Relaxed structures from a DFT study of Al(CH3CH(CH2)CH3)Br adsorbed on Al/Sc-terminated Al3Sc(111)

They can include metastable forms and reference structures, such as a clean host or a free molecule. Learned potentials proposed many of the starting structures, and made any amorphous part.

A slab (Al49BrC4H9Sc16), relaxed in rev-vdW-DF2 with the first 32 atoms held:
79
Lattice="11.5808 0 0 -5.7904 10.0292 0 0 0 25" pbc="T T F"
Sc 0 0 6
Al 2.895 0 6
Sc 5.79 0 6
Al 8.686 0 6
Al -1.448 2.507 6
Al 1.448 2.507 6
Al 4.343 2.507 6
Al 7.238 2.507 6
Sc -2.895 5.015 6
Al 0 5.015 6
Sc 2.895 5.015 6
Al 5.79 5.015 6
Al -4.343 7.522 6
Al -1.448 7.522 6
Al 1.448 7.522 6
Al 4.343 7.522 6
Al 1.448 0.836 8.364
Al 4.343 0.836 8.364
Al 7.238 0.836 8.364
Al 10.133 0.836 8.364
Sc 0 3.343 8.364
Al 2.895 3.343 8.364
Sc 5.79 3.343 8.364
Al 8.686 3.343 8.364
Al -1.448 5.85 8.364
Al 1.448 5.85 8.364
Al 4.343 5.85 8.364
Al 7.238 5.85 8.364
Sc -2.895 8.358 8.364
Al 0 8.358 8.364
Sc 2.895 8.358 8.364
Al 5.79 8.358 8.364
Sc 2.893 1.676 10.705
Sc 8.689 1.672 10.704
Sc 0.004 6.682 10.704
Sc 5.782 6.688 10.702
Al -4.346 9.178 10.748
Al -0.002 1.697 10.773
Al 5.791 1.689 10.809
Al -1.415 4.161 10.761
Al 1.421 4.167 10.768
Al 4.364 4.182 10.755
Al 7.208 4.163 10.765
Al -2.896 6.725 10.768
Al 2.89 6.728 10.779
Al -1.454 9.184 10.795
Al 1.445 9.197 10.808
Al 4.312 9.182 10.79
Sc -2.885 5.008 13.048
Sc 0.018 0.004 13.121
Sc 2.9 5.02 13.07
Al -2.926 9.912 13.077
Al -1.421 2.529 13.236
Al 1.448 2.526 13.181
Al 4.398 2.599 13.177
Al 7.266 2.553 13.194
Al 5.8 5.013 13.233
Al -4.333 7.503 13.215
Al -1.468 7.467 13.202
Al 1.491 7.524 13.209
Al 2.922 9.996 13.21
Sc 5.768 0.013 13.286
Al 0.001 4.986 13.255
Al 4.34 7.528 13.269
Al 3.73 1.069 15.258
H -5.017 9.738 15.423
H -0.097 1.128 16.136
Br 0.024 10.028 16.053
C 0.406 0.177 16.366
H 2.01 2.397 16.602
H -3.088 8.659 16.586
C 2.569 1.472 16.828
H 5.458 9.512 16.794
C 1.602 0.371 17.305
C -3.476 9.066 17.538
H 3.272 1.722 17.644
H -4.162 8.315 17.96
H -2.623 9.177 18.224
H 1.184 0.703 18.276

A slab (Al49BrC4H9Sc16), relaxed in rev-vdW-DF2 with the first 32 atoms held:
79
Lattice="11.5808 0 0 -5.7904 10.0292 0 0 0 25" pbc="T T F"
Sc 0 0 6
Al 2.895 0 6
Sc 5.79 0 6
Al 8.686 0 6
Al -1.448 2.507 6
Al 1.448 2.507 6
Al 4.343 2.507 6
Al 7.238 2.507 6
Sc -2.895 5.015 6
Al 0 5.015 6
Sc 2.895 5.015 6
Al 5.79 5.015 6
Al -4.343 7.522 6
Al -1.448 7.522 6
Al 1.448 7.522 6
Al 4.343 7.522 6
Al 1.448 0.836 8.364
Al 4.343 0.836 8.364
Al 7.238 0.836 8.364
Al 10.133 0.836 8.364
Sc 0 3.343 8.364
Al 2.895 3.343 8.364
Sc 5.79 3.343 8.364
Al 8.686 3.343 8.364
Al -1.448 5.85 8.364
Al 1.448 5.85 8.364
Al 4.343 5.85 8.364
Al 7.238 5.85 8.364
Sc -2.895 8.358 8.364
Al 0 8.358 8.364
Sc 2.895 8.358 8.364
Al 5.79 8.358 8.364
Sc 2.901 1.67 10.704
Sc 8.681 1.671 10.705
Al -1.435 4.189 10.749
Sc -0.005 6.692 10.702
Sc 5.792 6.683 10.703
Al 0.004 1.681 10.796
Al 5.787 1.701 10.768
Al 1.414 4.16 10.768
Al 4.374 4.16 10.76
Al 7.215 4.168 10.773
Al -2.9 6.719 10.79
Al 2.894 6.72 10.765
Al -4.347 9.194 10.808
Al -1.486 9.177 10.779
Al 1.456 9.173 10.755
Al 4.328 9.184 10.809
Sc 2.906 5.009 13.048
Al -1.362 2.592 13.079
Sc 8.691 4.998 13.122
Sc -0.002 10.022 13.07
Al 7.222 2.498 13.182
Al 1.485 2.552 13.202
Al 0.021 5.015 13.216
Al 5.785 4.981 13.236
Al -4.301 7.515 13.21
Al 1.454 7.514 13.233
Al 4.317 7.474 13.195
Al 2.844 9.935 13.177
Al -2.876 9.991 13.209
Sc 11.558 0.013 13.286
Al 4.368 2.52 13.255
Al -1.454 7.521 13.27
Al 9.625 1.246 15.259
H -2.253 4.493 15.429
H 7.661 4.531 16.139
Br -5.775 10.007 16.054
C 8.736 4.572 16.372
H 7.617 2.071 16.606
H -0.354 3.355 16.593
C 8.698 2.05 16.83
H -2.617 5.558 16.804
C 9.167 3.438 17.309
C -0.903 3.489 17.544
H 8.834 1.316 17.646
H -0.596 4.459 17.965
H -0.573 2.696 18.232
H 8.669 3.633 18.279

A slab (Al49BrC4H9Sc16), relaxed in rev-vdW-DF2 with the first 32 atoms held:
79
Lattice="11.5808 0 0 -5.7904 10.0292 0 0 0 25" pbc="T T F"
Sc 0 0 6
Al 2.895 0 6
Sc 5.79 0 6
Al 8.686 0 6
Al -1.448 2.507 6
Al 1.448 2.507 6
Al 4.343 2.507 6
Al 7.238 2.507 6
Sc -2.895 5.015 6
Al 0 5.015 6
Sc 2.895 5.015 6
Al 5.79 5.015 6
Al -4.343 7.522 6
Al -1.448 7.522 6
Al 1.448 7.522 6
Al 4.343 7.522 6
Al 1.448 0.836 8.364
Al 4.343 0.836 8.364
Al 7.238 0.836 8.364
Al 10.133 0.836 8.364
Sc 0 3.343 8.364
Al 2.895 3.343 8.364
Sc 5.79 3.343 8.364
Al 8.686 3.343 8.364
Al -1.448 5.85 8.364
Al 1.448 5.85 8.364
Al 4.343 5.85 8.364
Al 7.238 5.85 8.364
Sc -2.895 8.358 8.364
Al 0 8.358 8.364
Sc 2.895 8.358 8.364
Al 5.79 8.358 8.364
Sc 2.888 1.676 10.717
Sc 8.693 1.668 10.698
Sc -0.005 6.688 10.709
Sc 5.785 6.696 10.71
Al 0 1.71 10.769
Al 5.787 1.702 10.806
Al -1.43 4.174 10.767
Al 1.412 4.168 10.765
Al 4.364 4.177 10.761
Al 7.218 4.182 10.755
Al -2.896 6.727 10.78
Al 2.886 6.734 10.775
Al -4.319 9.181 10.764
Al -1.456 9.188 10.793
Al 1.442 9.19 10.786
Al 4.308 9.175 10.768
Al 7.357 2.495 13.112
Sc 2.882 5.022 13.066
Sc 8.678 5.015 13.11
Sc 5.783 10.025 13.058
Al -1.407 2.53 13.207
Al 1.403 2.527 13.243
Al 4.224 2.519 13.18
Al 5.769 4.984 13.158
Al -4.337 7.538 13.232
Al -1.483 7.514 13.212
Al 1.473 7.526 13.209
Al -2.945 9.977 13.176
Al 2.927 9.973 13.175
Sc 5.783 0.032 13.264
Al -0.015 5.003 13.256
Al 4.328 7.524 13.267
Al 5.858 2.329 15.246
H 8.306 4.207 15.462
H 6.087 5.393 15.85
Br -0.046 10.022 16.04
H -3.091 5.893 16.104
C 8.114 4.881 16.327
C 6.626 4.898 16.685
C 6.063 3.477 16.856
H 8.72 4.472 17.153
H 5.057 3.525 17.314
H 6.689 2.907 17.569
H 6.784 6.772 17.8
C 6.392 5.752 17.936
H 5.319 5.826 18.167
H 6.896 5.307 18.809

A slab (Al49BrC4H9Sc16), relaxed in rev-vdW-DF2 with the first 32 atoms held:
79
Lattice="11.5808 0 0 -5.7904 10.0292 0 0 0 25" pbc="T T F"
Sc 0 0 6
Al 2.895 0 6
Sc 5.79 0 6
Al 8.686 0 6
Al -1.448 2.507 6
Al 1.448 2.507 6
Al 4.343 2.507 6
Al 7.238 2.507 6
Sc -2.895 5.015 6
Al 0 5.015 6
Sc 2.895 5.015 6
Al 5.79 5.015 6
Al -4.343 7.522 6
Al -1.448 7.522 6
Al 1.448 7.522 6
Al 4.343 7.522 6
Al 1.448 0.836 8.364
Al 4.343 0.836 8.364
Al 7.238 0.836 8.364
Al 10.133 0.836 8.364
Sc 0 3.343 8.364
Al 2.895 3.343 8.364
Sc 5.79 3.343 8.364
Al 8.686 3.343 8.364
Al -1.448 5.85 8.364
Al 1.448 5.85 8.364
Al 4.343 5.85 8.364
Al 7.238 5.85 8.364
Sc -2.895 8.358 8.364
Al 0 8.358 8.364
Sc 2.895 8.358 8.364
Al 5.79 8.358 8.364
Sc 2.882 1.665 10.703
Sc 8.684 1.673 10.701
Sc -0.009 6.685 10.702
Sc 5.786 6.689 10.699
Al -0.006 1.711 10.779
Al 5.783 1.713 10.776
Al -1.432 4.168 10.784
Al 1.441 4.178 10.813
Al 4.337 4.172 10.794
Al 7.234 4.16 10.753
Al -2.897 6.707 10.772
Al 2.888 6.7 10.806
Al -4.326 9.182 10.763
Al -1.488 9.173 10.768
Al 1.467 9.181 10.763
Al 4.31 9.194 10.757
Sc 11.574 0.004 13.07
Al 5.812 4.912 13.079
Sc 8.667 5.019 13.134
Sc -0.013 10.025 13.056
Al 8.665 -0.001 13.226
Al 1.412 2.496 13.221
Al 4.356 2.469 13.196
Al 7.231 2.482 13.229
Al -0.038 4.981 13.197
Al -4.348 7.545 13.164
Al -1.471 7.534 13.245
Al 1.424 7.574 13.178
Al 4.295 7.608 13.17
Al -1.445 2.519 13.257
Sc 2.913 5.028 13.292
Al -2.915 10.001 13.261
Al 4.968 6.109 15.27
H 7.776 4.885 15.42
H -3.829 7.395 15.87
H -2.221 5.535 16.029
Br 2.882 5.056 16.064
C 8.299 5.364 16.279
C 7.597 6.662 16.688
C 6.086 6.454 16.88
H 8.262 4.614 17.087
H 5.641 7.346 17.36
H 5.903 5.614 17.576
H -2.246 7.405 17.787
C -3.325 7.244 17.943
H -3.778 8.21 18.213
H -3.447 6.562 18.799

A slab (Al49BrC4H9Sc16), relaxed in rev-vdW-DF2 with the first 32 atoms held:
79
Lattice="11.5808 0 0 -5.7904 10.0292 0 0 0 25" pbc="T T F"
Sc 0 0 6
Al 2.895 0 6
Sc 5.79 0 6
Al 8.686 0 6
Al -1.448 2.507 6
Al 1.448 2.507 6
Al 4.343 2.507 6
Al 7.238 2.507 6
Sc -2.895 5.015 6
Al 0 5.015 6
Sc 2.895 5.015 6
Al 5.79 5.015 6
Al -4.343 7.522 6
Al -1.448 7.522 6
Al 1.448 7.522 6
Al 4.343 7.522 6
Al 1.448 0.836 8.364
Al 4.343 0.836 8.364
Al 7.238 0.836 8.364
Al 10.133 0.836 8.364
Sc 0 3.343 8.364
Al 2.895 3.343 8.364
Sc 5.79 3.343 8.364
Al 8.686 3.343 8.364
Al -1.448 5.85 8.364
Al 1.448 5.85 8.364
Al 4.343 5.85 8.364
Al 7.238 5.85 8.364
Sc -2.895 8.358 8.364
Al 0 8.358 8.364
Sc 2.895 8.358 8.364
Al 5.79 8.358 8.364
Sc 2.888 1.674 10.72
Sc 8.681 1.675 10.709
Sc 0.008 6.682 10.696
Sc 5.778 6.686 10.71
Al -0.008 1.707 10.766
Al 5.791 1.681 10.793
Al -1.435 4.166 10.765
Al 1.414 4.159 10.769
Al 4.364 4.164 10.763
Al 7.202 4.159 10.78
Al -2.909 6.703 10.755
Al 2.893 6.725 10.767
Al -4.331 9.175 10.764
Al -1.476 9.18 10.806
Al 1.448 9.2 10.784
Al 4.297 9.178 10.774
Sc 11.568 0.008 13.067
Sc -2.899 5.027 13.106
Sc 2.896 5.022 13.057
Al -1.375 7.425 13.106
Al 2.826 0.096 13.191
Al 1.407 2.536 13.245
Al 7.23 2.547 13.217
Al 4.365 2.576 13.177
Al 0.002 4.969 13.203
Al 5.782 5.004 13.236
Al 1.512 7.522 13.174
Al -4.329 7.554 13.174
Al 2.906 10.005 13.206
Al -1.445 2.527 13.254
Al 4.334 7.533 13.266
Sc -0.029 10.02 13.26
Al -1.963 8.797 15.248
H -2.351 5.561 15.452
Br 5.81 0.033 16.029
H 7.59 5.553 16.21
C -2.91 5.498 16.414
H -0.392 6.667 16.57
H -3.971 8.021 16.622
H 8.896 4.513 16.849
C -2.888 8.027 16.833
C -2.438 6.635 17.326
C -0.924 6.558 17.533
H -2.731 8.766 17.64
H -0.627 5.589 17.964
H -0.566 7.356 18.201
H -2.921 6.466 18.309
